Relaxed structures from a DFT study of interstitial H at the threading screw (c-type) dislocation in GaN (P63mc)

They can include metastable forms and reference structures, such as a clean host or a free molecule. Learned potentials proposed many of the starting structures, and made any amorphous part.

The defect in the dipole's cell (Ga336HN336, charge +3, net moment 2 μB), relaxed in r2SCAN:
673
Lattice="17.5781 -19.2567 2.5678 20.6375 19.2567 -2.5087 0 0 10.3674" pbc="T T T"
N 16.967 10.533 -1.352
N 15.374 13.302 -1.41
N 20.14 10.551 -1.251
N 23.313 10.563 -1.305
N 24.891 13.334 -1.291
N 18.541 13.315 -1.2
N 21.717 13.326 -1.166
N 20.105 16.088 -0.953
N 23.284 16.096 -0.99
Ga 13.754 8.693 -0.929
Ga 26.516 8.74 -0.879
Ga 15.346 11.446 -0.816
Ga 15.352 5.949 -0.668
Ga 24.92 5.99 -0.669
Ga 16.945 8.699 -0.695
Ga 23.327 8.73 -0.667
Ga 24.919 11.482 -0.731
Ga 20.136 8.716 -0.605
Ga 18.535 11.456 -0.629
Ga 21.728 11.47 -0.602
Ga 16.929 14.204 -0.588
Ga 18.545 5.962 -0.518
Ga 21.733 5.978 -0.515
Ga 20.122 14.211 -0.467
Ga 23.314 14.223 -0.51
Ga 16.96 3.214 -0.337
Ga 20.147 3.225 -0.286
Ga 23.326 3.244 -0.348
N 4.25 3.232 -0.24
Ga 18.509 16.955 -0.249
Ga 21.695 16.964 -0.225
Ga 12.213 0.477 -0.003
Ga 15.391 0.471 -0.022
Ga 18.57 0.471 -0.006
Ga 21.736 0.481 0.003
Ga 24.871 0.515 -0.018
N 7.496 3.22 0.072
N 32.833 3.276 0.066
Ga 2.631 2.285 0.241
N 9.302 0.321 0.279
Ga 23.374 -2.27 0.369
Ga 5.825 2.28 0.366
Ga 34.465 2.256 0.426
N 28.239 -3.179 0.47
Ga 13.832 -2.28 0.468
N 9.051 5.943 0.503
N 31.239 5.986 0.527
Ga 26.547 -2.26 0.596
N 29.548 3.289 0.721
N 10.62 8.695 0.687
Ga 24.971 -5.033 0.772
N 8.953 -3.145 0.775
N 10.731 3.21 0.816
N 29.656 8.747 0.755
N 7.428 -5.919 0.922
Ga 12.248 -5.026 0.901
Ga 10.65 -2.266 0.905
Ga 9.048 2.393 0.877
Ga 7.393 5.031 0.878
Ga 32.94 5.146 0.91
N 28.028 6.013 0.948
N 12.223 5.939 0.966
N 13.794 8.69 1.026
Ga 10.652 -7.762 1.147
Ga 26.563 -7.8 1.07
N 31.351 -3.152 1.128
Ga 31.313 2.88 1.051
Ga 8.985 7.775 1.146
N 26.474 8.753 1.076
N 15.39 11.437 1.136
Ga 28.143 -5.027 1.169
N 24.893 11.507 1.224
N 5.809 -3.16 1.318
N 15.377 5.918 1.288
N 24.899 5.963 1.286
N 16.967 8.684 1.259
N 20.14 8.706 1.348
N 23.312 8.726 1.287
N 18.553 11.463 1.323
Ga 29.738 -7.805 1.43
Ga 9.063 -4.986 1.362
N 13.803 3.14 1.428
N 26.497 3.189 1.356
Ga 10.583 5.032 1.39
Ga 29.659 5.155 1.375
N 18.556 5.931 1.436
N 21.732 5.948 1.439
N 21.723 11.483 1.351
N 16.971 14.223 1.364
N 23.302 14.258 1.443
Ga 7.474 -7.763 1.504
N 34.502 -3.162 1.502
Ga 29.707 -2.212 1.516
Ga 12.166 7.784 1.527
N 20.133 14.239 1.485
N 16.976 3.164 1.62
N 23.336 3.186 1.61
Ga 28.098 7.853 1.567
Ga 13.758 10.526 1.632
Ga 31.319 -5.047 1.657
N 7.17 -0.376 1.688
N 28.231 0.404 1.692
N 20.158 3.178 1.67
Ga 26.514 10.587 1.722
N 18.538 16.998 1.703
N 21.704 17.005 1.729
Ga 5.87 -5.03 1.787
N 4.16 -0.392 1.813
N 32.84 -0.338 1.838
Ga 26.511 5.076 1.836
Ga 15.352 7.779 1.828
Ga 15.369 13.244 1.821
Ga 7.394 -2.271 1.893
N 1.013 -0.407 1.857
N 36.048 -0.404 1.921
N 15.409 0.399 1.936
N 18.588 0.418 1.95
N 24.966 0.423 1.943
Ga 28.107 2.326 1.878
Ga 13.759 5.032 1.861
Ga 24.923 7.823 1.854
Ga 16.953 10.521 1.879
Ga 23.329 10.565 1.925
Ga 24.921 13.326 1.937
N 12.243 0.318 1.96
N 21.774 0.425 1.96
Ga 12.227 2.252 2.047
Ga 18.547 7.788 1.987
Ga 21.736 7.806 1.997
Ga 20.139 10.544 1.979
Ga 18.543 13.28 2.027
Ga 32.886 -2.29 2.132
N 29.507 -0.234 2.057
Ga 16.955 5.041 2.087
Ga 23.331 5.064 2.084
Ga 21.728 13.302 2.064
Ga 4.239 -2.282 2.194
N 2.618 2.348 2.197
Ga 20.146 5.051 2.155
Ga 23.312 16.058 2.237
N 15.384 -16.031 2.335
N 18.605 -16.025 2.262
N 17.014 -2.333 2.267
N 20.208 -2.325 2.25
N 23.411 -2.324 2.328
Ga 8.778 0.359 2.309
Ga 15.386 2.293 2.307
Ga 24.928 2.321 2.282
N 5.809 2.37 2.316
Ga 20.122 16.039 2.274
N 13.829 -2.347 2.421
Ga 18.567 2.3 2.387
Ga 21.749 2.308 2.387
N 34.436 2.356 2.384
N 17.007 -13.287 2.517
N 20.215 -13.288 2.516
N 18.614 -5.067 2.476
N 21.812 -5.065 2.523
N 18.612 -10.547 2.609
N 17.015 -7.803 2.628
N 20.215 -7.808 2.611
N 15.416 -5.07 2.577
N 26.636 -2.34 2.576
Ga 2.593 0.46 2.596
Ga 5.701 0.47 2.601
N 23.427 -13.298 2.695
N 13.828 -13.248 2.676
N 21.817 -10.551 2.682
N 15.417 -10.531 2.693
N 23.413 -7.806 2.747
N 25.008 -5.056 2.727
Ga 13.855 -0.45 2.743
Ga 17.006 -0.451 2.689
Ga 20.179 -0.446 2.691
Ga 23.356 -0.438 2.716
Ga 26.538 -0.437 2.71
Ga 34.477 0.446 2.693
Ga 37.65 0.452 2.674
Ga 31.361 0.609 2.655
Ga 17.017 -16.977 2.815
N 13.813 -7.799 2.798
N 8.979 2.226 2.848
N 7.433 5.035 2.832
N 25.016 -10.56 2.911
N 12.207 -10.521 2.929
N 12.223 -5.068 2.854
N 10.664 -2.359 2.875
N 31.251 2.51 2.863
N 32.867 5.105 2.861
N 26.6 -7.811 3.024
Ga 18.614 -3.199 2.968
Ga 21.796 -3.195 3.002
Ga 4.201 3.209 2.986
Ga 18.614 -14.221 3.071
N 10.609 -7.757 3.104
N 28.197 -5.076 3.125
Ga 15.443 -3.202 3.057
Ga 10.806 -0.495 3.079
N 9.032 7.756 3.103
Ga 15.438 -14.221 3.152
Ga 21.794 -14.224 3.154
Ga 17.025 -11.462 3.247
Ga 20.205 -11.466 3.242
Ga 17.029 -5.951 3.198
Ga 20.207 -5.953 3.174
Ga 24.986 -3.179 3.172
Ga 15.438 -8.697 3.346
Ga 18.616 -8.708 3.255
Ga 21.796 -8.711 3.318
Ga 23.384 -5.951 3.3
N 9.01 -4.971 3.324
Ga 12.295 -3.219 3.345
Ga 7.375 3.163 3.29
N 29.633 5.081 3.323
Ga 23.384 -11.473 3.401
Ga 13.851 -11.422 3.41
N 29.785 -7.808 3.387
Ga 13.852 -5.955 3.38
Ga 32.965 3.254 3.36
N 10.631 4.968 3.353
Ga 24.971 -8.722 3.529
N 7.432 -7.741 3.461
N 29.903 -2.473 3.477
N 12.207 7.748 3.485
N 28.067 7.82 3.522
Ga 12.243 -8.68 3.58
Ga 26.548 -5.97 3.589
N 31.409 -5.091 3.605
N 13.794 10.519 3.587
Ga 10.657 -11.42 3.712
Ga 10.653 -5.919 3.728
N 5.841 -4.971 3.744
Ga 28.161 -3.259 3.68
Ga 8.981 5.921 3.73
N 26.485 10.577 3.677
N 28.002 2.279 3.828
N 13.803 4.986 3.818
N 26.475 5.047 3.791
Ga 31.302 5.986 3.752
N 15.382 7.759 3.783
N 24.9 7.805 3.808
N 16.971 10.527 3.831
N 15.384 13.285 3.773
Ga 9.062 -8.671 3.913
Ga 28.149 -8.725 3.857
N 7.422 -2.155 3.853
N 18.559 7.774 3.94
N 21.731 7.791 3.95
Ga 10.573 8.688 3.915
N 20.143 10.547 3.932
N 23.313 10.564 3.879
N 24.891 13.335 3.892
Ga 29.747 -5.986 4.015
Ga 9.063 -3.153 3.987
N 12.255 2.187 3.995
Ga 10.607 3.164 4.04
Ga 29.635 3.284 3.973
N 16.974 5.008 4.041
N 23.315 5.036 4.037
Ga 29.702 8.744 3.984
N 18.551 13.303 3.98
N 21.72 13.324 4.018
Ga 7.473 -5.917 4.149
N 32.979 -2.266 4.07
N 4.246 -2.23 4.148
Ga 29.77 -0.71 4.086
N 20.148 5.023 4.108
N 24.895 2.282 4.235
Ga 12.165 5.935 4.195
Ga 28.095 6.013 4.196
N 20.112 16.082 4.23
N 23.285 16.096 4.193
N 15.391 2.247 4.261
N 18.568 2.263 4.34
N 21.74 2.272 4.341
Ga 13.755 8.69 4.256
Ga 26.512 8.748 4.308
Ga 31.396 -3.327 4.369
Ga 15.35 11.435 4.369
Ga 5.884 -3.172 4.546
N 2.632 0.501 4.549
N 5.833 0.535 4.531
Ga 15.354 5.948 4.516
Ga 24.916 5.996 4.517
Ga 16.947 8.695 4.489
Ga 23.326 8.731 4.518
Ga 24.918 11.484 4.454
N 16.977 -0.488 4.644
N 20.168 -0.482 4.646
N 31.27 0.396 4.63
N 34.472 0.488 4.643
N 37.657 0.492 4.628
Ga 26.496 3.273 4.592
Ga 20.138 8.713 4.579
Ga 18.539 11.449 4.554
Ga 21.729 11.469 4.582
Ga 16.941 14.185 4.592
Ga 34.525 -3.242 4.723
N 13.764 -0.497 4.698
N 23.338 -0.481 4.67
N 26.462 -0.47 4.674
Ga 13.763 3.206 4.656
Ga 18.547 5.96 4.666
Ga 21.734 5.977 4.669
Ga 20.126 14.207 4.716
Ga 23.315 14.223 4.673
N 17.002 -16.916 4.772
Ga 16.963 3.212 4.848
Ga 23.326 3.243 4.839
N 18.6 -3.223 4.922
Ga 7.472 -0.402 4.931
Ga 27.985 0.604 4.899
N 4.244 3.236 4.942
Ga 20.149 3.223 4.898
Ga 18.517 16.946 4.934
N 18.606 -14.176 5.024
N 15.388 -3.223 5.012
N 21.808 -3.224 4.958
N 10.425 -0.35 5.036
Ga 21.698 16.963 4.958
N 15.407 -14.176 5.106
N 21.804 -14.174 5.106
N 20.212 -5.965 5.128
N 25.022 -3.219 5.133
Ga 1.046 -0.464 5.086
Ga 4.24 -0.452 5.051
Ga 32.889 -0.528 5.053
Ga 36.076 -0.481 5.145
N 17.008 -11.439 5.2
N 20.21 -11.442 5.195
N 18.61 -8.701 5.208
N 17.005 -5.959 5.151
Ga 12.197 0.484 5.204
Ga 15.388 0.471 5.166
Ga 18.572 0.47 5.178
Ga 21.746 0.481 5.187
Ga 24.895 0.511 5.156
N 15.407 -8.692 5.299
N 21.815 -8.71 5.271
N 23.418 -5.969 5.256
N 13.793 -5.95 5.335
N 12.155 -3.192 5.306
N 7.489 3.222 5.254
N 32.843 3.237 5.289
N 23.413 -11.463 5.355
N 13.812 -11.423 5.362
N 9.237 0.417 5.403
Ga 2.628 2.286 5.425
Ga 18.606 -16.049 5.49
N 12.2 -8.686 5.535
N 25.012 -8.729 5.485
N 26.612 -5.975 5.547
Ga 17.008 -2.281 5.497
Ga 20.195 -2.28 5.478
Ga 15.434 -16.054 5.556
N 28.24 -3.206 5.638
Ga 23.38 -2.272 5.555
Ga 34.487 2.25 5.62
Ga 5.816 2.286 5.554
Ga 17.024 -13.294 5.747
Ga 20.2 -13.296 5.746
N 10.613 -11.441 5.666
N 10.587 -5.924 5.685
Ga 18.613 -5.032 5.706
Ga 13.823 -2.277 5.652
N 9.052 5.939 5.688
N 31.244 5.979 5.706
Ga 18.614 -10.54 5.84
N 28.197 -8.738 5.814
Ga 20.207 -7.788 5.841
Ga 15.428 -5.03 5.808
Ga 21.796 -5.033 5.752
Ga 26.564 -2.272 5.794
Ga 13.865 -13.265 5.921
Ga 23.381 -13.313 5.92
Ga 15.439 -10.527 5.927
Ga 21.796 -10.548 5.911
N 9.02 -8.684 5.868
Ga 17.025 -7.781 5.86
Ga 31.281 2.339 5.941
N 29.606 3.238 5.906
N 10.62 8.69 5.87
N 29.661 8.739 5.939
Ga 13.838 -7.776 6.028
Ga 23.388 -7.795 5.976
N 29.793 -5.97 5.972
Ga 24.974 -5.034 5.953
N 8.939 -3.139 5.962
N 10.735 3.208 6.012
Ga 24.977 -10.565 6.14
N 7.426 -5.916 6.105
Ga 12.242 -5.017 6.085
Ga 10.63 -2.259 6.118
Ga 9.04 2.393 6.071
Ga 7.39 5.031 6.062
Ga 32.897 5.063 6.097
N 28.071 5.975 6.148
Ga 12.248 -10.519 6.159
N 12.224 5.937 6.15
N 13.796 8.686 6.21
Ga 10.651 -7.757 6.332
Ga 26.561 -7.806 6.252
N 31.393 -3.198 6.295
Ga 8.984 7.772 6.33
N 26.486 8.738 6.262
N 15.393 11.426 6.321
Ga 28.139 -5.049 6.352
N 16.969 8.679 6.443
N 24.897 11.5 6.408
Ga 9.059 -4.983 6.547
N 5.808 -3.159 6.504
N 26.524 3.161 6.546
N 15.377 5.913 6.473
N 24.913 5.951 6.471
N 20.144 8.7 6.532
N 23.318 8.719 6.471
N 18.558 11.453 6.507
N 21.726 11.479 6.535
N 16.983 14.198 6.546
Ga 29.74 -7.812 6.615
N 13.802 3.132 6.617
Ga 10.585 5.031 6.58
Ga 29.718 5.066 6.555
N 18.559 5.928 6.621
N 21.738 5.943 6.623
N 23.305 14.255 6.627
Ga 7.473 -7.759 6.688
N 34.528 -3.191 6.678
Ga 29.717 -2.319 6.669
Ga 12.166 7.781 6.712
Ga 28.113 7.826 6.749
N 20.136 14.235 6.669
Ga 31.331 -5.07 6.849
N 28.288 0.352 6.829
N 16.978 3.161 6.804
N 23.346 3.178 6.795
Ga 13.759 10.521 6.816
N 7.16 -0.374 6.866
N 20.162 3.175 6.854
Ga 26.519 10.576 6.906
N 18.54 16.99 6.889
N 21.707 17.003 6.913
Ga 5.869 -5.028 6.97
N 1.015 -0.409 7.041
N 4.159 -0.39 7.001
N 32.899 -0.422 7.004
Ga 13.758 5.027 7.045
Ga 26.532 5.059 7.019
Ga 15.352 7.776 7.012
Ga 24.93 7.814 7.038
Ga 15.373 13.235 7.005
Ga 7.388 -2.257 7.081
N 36.059 -0.415 7.105
N 15.409 0.393 7.121
N 18.591 0.417 7.133
N 21.781 0.422 7.143
N 24.987 0.405 7.117
Ga 28.152 2.296 7.072
Ga 16.955 10.516 7.063
Ga 23.332 10.56 7.109
Ga 24.922 13.32 7.121
N 29.541 -0.355 7.158
N 12.233 0.288 7.151
Ga 12.231 2.226 7.238
Ga 18.549 7.785 7.171
Ga 21.74 7.802 7.181
Ga 20.143 10.539 7.164
Ga 18.55 13.269 7.213
Ga 21.731 13.299 7.247
Ga 32.918 -2.342 7.305
Ga 16.956 5.038 7.271
Ga 20.149 5.048 7.339
Ga 23.339 5.058 7.269
N 18.606 -16.024 7.445
Ga 4.239 -2.281 7.376
N 20.209 -2.327 7.433
N 2.615 2.349 7.381
Ga 23.314 16.056 7.421
N 15.394 -16.028 7.514
N 17.016 -2.335 7.451
N 23.411 -2.329 7.512
Ga 8.798 0.347 7.501
Ga 15.388 2.288 7.492
Ga 24.941 2.308 7.465
N 5.802 2.372 7.503
Ga 20.126 16.036 7.458
N 13.833 -2.36 7.603
Ga 18.569 2.298 7.571
Ga 21.754 2.306 7.572
N 34.442 2.329 7.576
N 17.003 -13.288 7.701
N 20.212 -13.287 7.7
N 18.614 -5.069 7.66
N 21.81 -5.067 7.706
Ga 31.342 0.418 7.726
N 18.61 -10.548 7.793
N 17.014 -7.807 7.812
N 20.213 -7.809 7.795
N 15.419 -5.076 7.76
N 26.639 -2.36 7.766
Ga 2.594 0.461 7.78
Ga 5.71 0.47 7.785
N 13.804 -13.275 7.873
N 23.425 -13.299 7.876
N 21.816 -10.552 7.865
N 15.41 -10.542 7.879
N 23.412 -7.81 7.93
N 25.004 -5.065 7.908
Ga 13.846 -0.461 7.923
Ga 17.007 -0.453 7.872
Ga 26.537 -0.46 7.933
Ga 20.181 -0.448 7.875
Ga 23.361 -0.442 7.901
Ga 34.48 0.422 7.873
Ga 37.652 0.449 7.855
N 31.243 2.32 7.94
Ga 17.021 -16.977 8
N 13.815 -7.809 7.981
N 12.232 -5.087 8.036
N 8.963 2.261 8.036
N 7.422 5.052 8.016
N 32.851 5.065 8.047
N 25.014 -10.566 8.094
N 12.206 -10.527 8.113
N 10.68 -2.421 8.074
N 26.594 -7.826 8.207
Ga 15.446 -3.207 8.239
Ga 18.615 -3.201 8.151
Ga 21.795 -3.197 8.187
Ga 4.197 3.211 8.17
Ga 15.431 -14.223 8.336
Ga 18.611 -14.22 8.254
Ga 21.791 -14.222 8.337
N 10.611 -7.765 8.288
N 28.179 -5.12 8.307
Ga 10.715 -0.539 8.274
N 9.031 7.76 8.287
Ga 17.023 -11.465 8.431
Ga 20.203 -11.466 8.426
Ga 18.616 -8.71 8.439
Ga 17.03 -5.956 8.382
Ga 20.206 -5.955 8.358
Ga 24.98 -3.19 8.357
Ga 15.437 -8.707 8.53
Ga 21.794 -8.713 8.501
Ga 23.381 -5.955 8.483
N 9.008 -4.991 8.506
Ga 12.308 -3.24 8.536
Ga 7.372 3.178 8.465
Ga 32.877 3.183 8.451
N 10.629 4.971 8.539
N 29.653 5.023 8.514
Ga 23.381 -11.475 8.585
Ga 13.841 -11.445 8.593
N 29.785 -7.82 8.57
N 7.433 -7.75 8.645
Ga 13.857 -5.966 8.563
N 29.876 -2.608 8.587
Ga 24.966 -8.729 8.714
N 12.206 7.749 8.67
N 28.073 7.802 8.703
Ga 12.244 -8.689 8.764
Ga 26.535 -5.99 8.778
N 31.414 -5.113 8.798
N 13.792 10.524 8.772
Ga 10.658 -11.44 8.894
Ga 10.657 -5.928 8.909
N 5.841 -4.979 8.928
Ga 28.142 -3.313 8.874
Ga 8.978 5.924 8.912
Ga 31.3 5.963 8.927
N 26.487 10.571 8.86
Ga 28.147 -8.731 9.041
N 7.426 -2.179 9.039
N 28.004 2.239 9.024
N 13.8 4.985 9.001
N 26.475 5.033 8.972
N 15.381 7.76 8.967
N 24.901 7.801 8.992
Ga 9.064 -8.68 9.096
Ga 29.67 3.199 9.12
N 18.557 7.777 9.124
N 21.73 7.793 9.134
Ga 10.573 8.691 9.098
Ga 29.746 -5.999 9.198
Ga 9.075 -3.174 9.161
Ga 29.595 -0.856 9.157
N 12.241 2.179 9.183
Ga 10.568 3.147 9.185
N 16.972 5.009 9.225
N 23.314 5.036 9.221
Ga 29.703 8.735 9.165
Ga 7.473 -5.927 9.333
N 32.998 -2.338 9.253
N 4.249 -2.233 9.332
N 20.147 5.024 9.291
N 15.388 2.247 9.445
N 24.889 2.278 9.415
Ga 12.161 5.933 9.378
Ga 28.102 5.986 9.359
N 18.565 2.264 9.524
N 21.737 2.273 9.525
Ga 31.375 -3.336 9.553
N 31.295 -0.027 9.604
Ga 5.884 -3.182 9.727
N 2.641 0.499 9.733
N 5.862 0.522 9.722
N 16.979 -0.489 9.827
N 20.161 -0.483 9.828
N 34.47 0.476 9.832
N 37.661 0.491 9.811
Ga 13.756 3.205 9.835
Ga 26.51 3.251 9.763
Ga 34.539 -3.276 9.91
N 13.777 -0.505 9.881
N 23.318 -0.482 9.852
N 26.403 -0.478 9.888
N 17 -16.919 9.957
N 18.6 -3.225 10.106
N 21.804 -3.226 10.142
Ga 7.506 -0.436 10.095
Ga 28.022 0.491 10.09
H 30.994 0.814 10.084
N 18.604 -14.177 10.208
N 15.394 -3.228 10.196
Ga 32.953 -0.614 10.24
Ga 4.251 -0.455 10.231
N 15.406 -14.186 10.29
N 21.801 -14.172 10.29
N 17.006 -5.963 10.336
N 20.211 -5.966 10.312
N 25.011 -3.227 10.316
Ga 1.052 -0.464 10.269
Ga 36.085 -0.484 10.329
N 10.495 -0.427 10.262
N 17.006 -11.443 10.384
N 20.208 -11.441 10.379
N 18.609 -8.703 10.392
N 23.416 -5.97 10.44
N 23.41 -11.457 10.539
N 13.806 -11.438 10.546
N 15.406 -8.699 10.483
N 21.814 -8.709 10.455
N 13.798 -5.959 10.519
N 12.177 -3.212 10.498
Ga 15.424 -16.062 10.743
Ga 18.602 -16.05 10.673
N 12.2 -8.694 10.72
N 25.013 -8.726 10.67
N 26.613 -5.969 10.736
Ga 17.01 -2.281 10.68
Ga 20.193 -2.28 10.662
Ga 17.02 -13.298 10.929
Ga 20.197 -13.296 10.929
N 10.612 -11.458 10.851
N 10.591 -5.93 10.869
Ga 18.612 -5.033 10.89
Ga 21.795 -5.034 10.936
Ga 18.612 -10.541 11.023
N 28.197 -8.735 10.998
Ga 17.023 -7.785 11.043
Ga 20.205 -7.789 11.025
Ga 15.429 -5.033 10.991
Ga 13.849 -13.29 11.086
Ga 23.376 -13.306 11.105
Ga 15.433 -10.536 11.107
Ga 21.794 -10.546 11.095
N 9.021 -8.692 11.052
Ga 13.838 -7.783 11.212
Ga 23.387 -7.794 11.16
N 29.788 -5.962 11.154
Ga 24.977 -10.561 11.323
Ga 12.246 -10.53 11.339
